Relaxed structures: I-42m Zr3GeO8(001) on P43212 ZnP2(001)

1 cell of Zr3GeO8(001) on 1 of ZnP2(001), with [010] along [100]; the film is strained by +0.5% and +0.5% in the plane and −0.2% along its normal. The learned potential PET-MAD placed the film on the substrate, for up to three pairs of terminations. DFT then relaxed up to 6 Å on each side of the interface, with the rest of the substrate held and the rest of the film rigid, and the same atoms of each slab alone.

The strained slab of I-42m Zr3GeO8(001) alone (4 Ge, 32 O and 12 Zr atoms), relaxed in r2SCAN+rVV10:
48
Lattice="5.0366 0 0 0 5.0366 0 0 0 33.6" pbc="T T F"
O 3.269 2.321 6.771
O 0.569 5.01 6.764
Ge 4.436 1.15 7.449
Zr 1.909 3.678 7.693
O 3.366 0.055 8.413
O 0.508 2.211 8.405
O 2.86 2.736 9.356
O 0.927 4.659 9.377
Zr 1.76 1.273 10.231
Zr 4.308 3.837 10.249
O 3.333 0.335 11.155
O 0.267 2.288 11.158
O 2.885 2.781 11.941
O 0.71 4.912 11.939
Zr 4.312 1.325 12.851
Ge 1.794 3.844 12.852
O 0.738 2.759 13.789
O 2.854 4.925 13.789
O 0.26 0.336 14.512
O 3.332 2.31 14.513
Zr 1.793 1.325 15.46
Zr 4.311 3.843 15.46
O 0.805 2.86 16.408
O 2.78 4.827 16.408
O 0.357 0.266 17.132
O 3.229 2.383 17.132
Ge 4.312 1.325 18.069
Zr 1.794 3.844 18.068
O 3.256 0.24 19.007
O 0.335 2.406 19.006
O 2.779 2.854 19.729
O 0.814 4.828 19.73
Zr 1.792 1.325 20.677
Zr 4.311 3.844 20.677
O 3.324 0.342 21.625
O 0.261 2.308 21.625
O 2.879 2.767 22.366
O 0.707 4.923 22.366
Zr 4.312 1.327 23.3
Ge 1.794 3.845 23.275
O 0.718 2.763 24.184
O 2.869 4.928 24.181
O 0.282 0.321 25.01
O 3.308 2.337 25.009
Zr 1.794 1.33 25.891
Zr 4.312 3.848 25.895
O 0.617 2.668 26.845
O 2.967 5.021 26.844

The interface (4 Ge, 32 O, 16 P, 8 Zn and 12 Zr atoms), relaxed in r2SCAN+rVV10:
72
Lattice="5.0366 0 0 0 5.0366 0 0 0 51.84" pbc="T T F"
P 3.63 1.012 6.706
Zn 2.032 4.403 7.113
P 0.034 0.035 8.1
P 2.632 2.392 8.055
P 0.971 1.59 9.298
Zn 4.339 3.268 9.445
Zn 1.743 0.681 11.298
P 3.431 4.037 11.452
P 4.995 4.94 12.646
P 2.56 2.422 12.68
P 4.124 1.519 13.874
Zn 0.775 3.2 14.028
Zn 3.2 0.775 15.889
P 1.519 4.124 16.043
P 2.422 2.56 17.237
P 4.94 4.995 17.272
P 4.044 3.434 18.473
Zn 0.675 1.735 18.619
Zn 3.306 4.368 20.489
P 1.545 0.946 20.634
P 2.442 2.6 21.76
P 0.04 0.062 21.95
Zn 4.234 1.992 23.089
P 1.05 3.496 23.115
O 3.485 2.44 24.929
O 1.126 0.469 25.186
Zr 2.145 3.848 25.745
Zr 4.714 1.381 26.155
O 0.676 3.043 26.85
O 3.58 4.841 26.785
O 3.252 2.419 27.662
O 0.869 0.483 27.823
Ge 2.104 1.465 28.625
Zr 4.617 3.961 28.581
O 3.139 0.318 29.499
O 1.06 2.586 29.524
O 3.626 2.949 30.243
O 0.534 4.94 30.3
Zr 4.616 1.445 31.208
Zr 2.097 3.963 31.208
O 3.085 0.462 32.156
O 1.11 2.428 32.156
O 3.533 2.904 32.88
O 0.661 5.021 32.881
Zr 2.096 1.445 33.816
Ge 4.615 3.963 33.817
O 3.555 0.007 34.755
O 0.634 2.878 34.755
O 1.111 0.456 35.478
O 3.076 2.429 35.479
Zr 4.616 1.445 36.425
Zr 2.098 3.963 36.425
O 0.566 2.98 37.373
O 3.629 4.946 37.373
O 1.015 0.386 38.098
O 3.179 2.503 38.098
Ge 2.096 1.445 39.035
Zr 4.614 3.963 39.034
O 3.152 0.36 39.972
O 1.036 2.526 39.972
O 3.641 2.984 40.73
O 0.548 4.942 40.732
Zr 4.617 1.447 41.661
Zr 2.098 3.966 41.652
O 3.067 0.479 42.54
O 1.13 2.417 42.539
O 0.668 0.015 43.476
O 3.529 2.881 43.477
Zr 2.097 1.448 44.2
Ge 4.616 3.966 44.433
O 3.448 0.099 45.132
O 0.75 2.797 45.13

The strained slab of I-42m Zr3GeO8(001) alone (4 Ge, 32 O and 12 Zr atoms), relaxed in r2SCAN+rVV10:
48
Lattice="5.0366 0 0 0 5.0366 0 0 0 33.6" pbc="T T F"
O 0.938 0.277 6.767
O 3.27 2.609 6.767
Zr 4.622 1.443 7.707
Zr 2.104 3.962 7.707
O 0.592 2.955 8.588
O 3.619 4.964 8.588
O 1.026 0.36 9.421
O 3.187 2.519 9.421
Ge 2.106 1.439 10.324
Zr 4.624 3.958 10.302
O 3.186 0.356 11.233
O 1.027 2.522 11.233
O 3.641 2.971 11.981
O 0.572 4.943 11.981
Zr 4.624 1.438 12.919
Zr 2.105 3.956 12.919
O 3.093 0.455 13.867
O 1.118 2.421 13.867
O 3.541 2.897 14.591
O 0.669 5.014 14.591
Zr 2.104 1.438 15.527
Ge 4.623 3.956 15.528
O 3.563 0 16.466
O 0.642 2.871 16.466
O 1.119 0.449 17.189
O 3.084 2.422 17.189
Zr 4.624 1.438 18.137
Zr 2.106 3.956 18.137
O 0.574 2.973 19.084
O 3.637 4.939 19.084
O 1.023 0.379 19.809
O 3.187 2.496 19.809
Ge 2.104 1.438 20.746
Zr 4.622 3.956 20.745
O 3.16 0.353 21.683
O 1.044 2.519 21.683
O 3.649 2.977 22.441
O 0.556 4.935 22.443
Zr 4.625 1.44 23.372
Zr 2.106 3.959 23.363
O 3.075 0.472 24.251
O 1.138 2.41 24.25
O 0.676 0.008 25.186
O 3.537 2.874 25.188
Zr 2.105 1.441 25.911
Ge 4.624 3.959 26.144
O 3.456 0.092 26.843
O 0.758 2.79 26.841
